Relaxed structures: F-43m ZnTe(110) on I4/mcm Ba3SiO5(112)

3 cells of ZnTe(110) on 1 of Ba3SiO5(112), with [1-1-2] along [11-1]; the film is strained by +2.1% and −2.7% in the plane and +0.2% along its normal. The learned potential PET-MAD placed the film on the substrate, for up to three pairs of terminations. DFT then relaxed up to 6 Å on each side of the interface, with the rest of the substrate held and the rest of the film rigid, and the same atoms of each slab alone.

The interface (30 Ba, 50 O, 10 Si, 27 Te and 27 Zn atoms), relaxed in r2SCAN+rVV10:
144
Lattice="7.6082 0 0 0 10.2555 0 0 0 51.2" pbc="T T F"
Ba 6.885 0.659 6.75
O 4.858 2.615 6.946
Ba 4.019 5.112 6.907
Ba 0.96 7.552 7.889
O 6.074 8.958 7.855
O 6.083 6.344 8.003
O 3.689 7.572 8.023
O 1.148 0.052 8.209
O 1.861 5.057 8.164
Si 5.233 2.584 8.525
Si 5.267 7.684 8.455
O 6.857 2.461 8.709
Ba 1.876 2.54 8.792
O 4.534 1.314 9.284
O 4.634 3.926 9.252
O 5.251 7.791 10.099
Ba 3.133 9.604 10.145
Ba 6.911 5.059 10.291
Ba 3.138 5.839 10.362
Ba 6.909 10.253 10.368
O 0.89 7.673 10.531
O 1.75 1.252 11.488
O 1.756 3.869 11.484
Ba 4.349 2.553 11.712
O 7.036 2.576 11.897
O 4.848 0 12.179
Si 1.044 2.564 12.179
O 4.848 5.128 12.179
Si 1.044 7.692 12.179
O 2.656 7.692 12.487
Ba 5.32 7.692 12.696
O 0.318 6.378 12.842
O 0.318 9.005 12.842
O 1.203 2.564 13.813
Ba 2.772 0 14.073
Ba 6.576 0.7 14.073
Ba 6.576 4.428 14.073
Ba 2.772 5.128 14.073
O 4.342 2.564 14.334
O 5.227 6.378 15.304
O 5.227 9.005 15.304
Ba 0.225 7.692 15.45
O 2.888 7.692 15.66
O 0.696 0 15.967
Si 4.5 2.564 15.967
O 0.696 5.128 15.967
Si 4.5 7.692 15.967
O 6.112 2.564 16.275
Ba 1.168 2.564 16.484
O 3.773 1.25 16.63
O 3.773 3.877 16.63
O 4.659 7.692 17.601
Ba 6.228 0 17.861
Ba 6.228 5.128 17.861
Ba 2.424 5.827 17.861
Ba 2.424 9.556 17.861
O 0.19 7.692 18.122
O 1.075 1.25 19.092
O 1.075 3.877 19.092
Ba 3.681 2.564 19.239
O 6.344 2.564 19.448
O 4.193 10.245 19.714
Si 0.346 2.565 19.759
O 4.116 5.139 19.775
Si 0.355 7.7 19.763
O 1.965 7.694 20.069
Ba 4.651 7.727 20.247
O 7.244 9.003 20.445
O 7.246 6.391 20.453
O 0.5 2.592 21.402
Ba 2.085 0.038 21.572
Ba 5.844 4.402 21.554
Ba 2.077 5.194 21.635
Ba 5.894 0.671 21.782
O 3.715 2.394 21.773
O 4.502 8.99 22.747
O 4.411 6.397 22.829
Ba 7.153 7.668 23.092
O 2.173 7.842 23.346
Si 3.697 2.554 23.405
Si 3.787 7.749 23.497
O 0.17 10.211 23.619
O 7.172 5.141 23.701
O 5.28 2.678 23.823
O 2.929 3.938 23.796
O 2.856 1.324 24.049
Ba 0.422 2.722 24.069
Ba 5.009 5.041 24.996
O 4.149 7.72 25.131
Ba 1.85 9.659 25.212
Zn 4.843 8.43 26.742
Te 5.015 0.815 26.831
Te 7.307 7.486 27.001
Te 2.238 4.156 27.051
Zn 2.813 1.763 27.726
Zn 0.013 5.104 27.799
Zn 6.029 1.348 29.146
Te 3.529 7.583 29.051
Te 0.996 0.632 29.215
Zn 3.433 4.994 29.24
Zn 0.971 8.252 29.176
Te 5.919 4.001 29.329
Zn 4.73 8.275 31.299
Te 4.781 0.636 31.367
Zn 2.265 1.46 31.385
Te 2.211 4.084 31.387
Zn 7.306 4.902 31.399
Te 7.287 7.508 31.357
Te 0.955 0.656 33.518
Zn 6.041 1.465 33.519
Te 6.027 4.074 33.518
Zn 3.505 4.883 33.519
Te 3.491 7.493 33.518
Zn 0.969 8.302 33.519
Te 4.759 0.656 35.674
Zn 2.237 1.465 35.674
Te 2.223 4.074 35.674
Zn 7.309 4.883 35.674
Te 7.295 7.493 35.674
Zn 4.773 8.302 35.674
Te 0.955 0.656 37.829
Zn 6.041 1.465 37.83
Te 6.027 4.074 37.829
Zn 3.505 4.883 37.83
Te 3.491 7.493 37.829
Zn 0.969 8.302 37.83
Te 4.768 0.669 39.996
Zn 2.244 1.474 39.955
Te 2.232 4.088 39.996
Zn 7.316 4.892 39.955
Te 7.304 7.506 39.996
Zn 4.78 8.311 39.955
Te 0.944 0.654 42.1
Te 6.016 4.073 42.1
Te 3.48 7.491 42.1
Zn 6.02 1.458 42.213
Zn 3.484 4.877 42.213
Zn 0.948 8.295 42.213
Zn 2.627 1.729 43.732
Zn 0.091 5.148 43.732
Zn 5.163 8.566 43.732
Te 4.885 0.752 44.474
Te 2.349 4.17 44.474
Te 7.421 7.589 44.474

The strained slab of F-43m ZnTe(110) alone (27 Te and 27 Zn atoms), relaxed in r2SCAN+rVV10:
54
Lattice="7.6082 0 0 0 10.2555 0 0 0 30.72" pbc="T T F"
Te 4.904 0.751 6.559
Te 2.367 4.169 6.559
Te 7.44 7.588 6.562
Zn 2.643 1.726 7.299
Zn 0.107 5.146 7.299
Zn 5.18 8.565 7.298
Zn 6.034 1.467 8.822
Zn 3.497 4.885 8.822
Zn 0.961 8.306 8.824
Te 0.959 0.665 8.935
Te 6.03 4.081 8.934
Te 3.494 7.5 8.934
Te 4.776 0.682 11.036
Te 2.24 4.099 11.036
Te 7.313 7.518 11.037
Zn 2.252 1.486 11.082
Zn 7.324 4.904 11.082
Zn 4.788 8.323 11.081
Te 0.951 0.673 13.205
Zn 6.037 1.482 13.206
Te 6.023 4.092 13.205
Zn 3.501 4.901 13.206
Te 3.487 7.51 13.205
Zn 0.965 8.319 13.206
Te 4.755 0.673 15.361
Zn 2.233 1.482 15.361
Te 2.219 4.092 15.361
Zn 7.305 4.901 15.361
Te 7.291 7.51 15.361
Zn 4.769 8.319 15.361
Te 0.951 0.673 17.516
Zn 6.037 1.482 17.517
Te 6.023 4.092 17.516
Zn 3.501 4.901 17.517
Te 3.487 7.51 17.516
Zn 0.965 8.319 17.517
Zn 2.24 1.491 19.642
Zn 7.312 4.91 19.642
Zn 4.776 8.328 19.642
Te 4.764 0.686 19.683
Te 2.228 4.105 19.683
Te 7.3 7.524 19.683
Te 0.94 0.671 21.787
Te 6.012 4.09 21.787
Te 3.476 7.508 21.787
Zn 6.016 1.476 21.9
Zn 3.48 4.894 21.9
Zn 0.944 8.313 21.9
Zn 2.623 1.747 23.419
Zn 0.087 5.165 23.419
Zn 5.159 8.584 23.419
Te 4.881 0.769 24.161
Te 2.345 4.188 24.161
Te 7.417 7.606 24.161
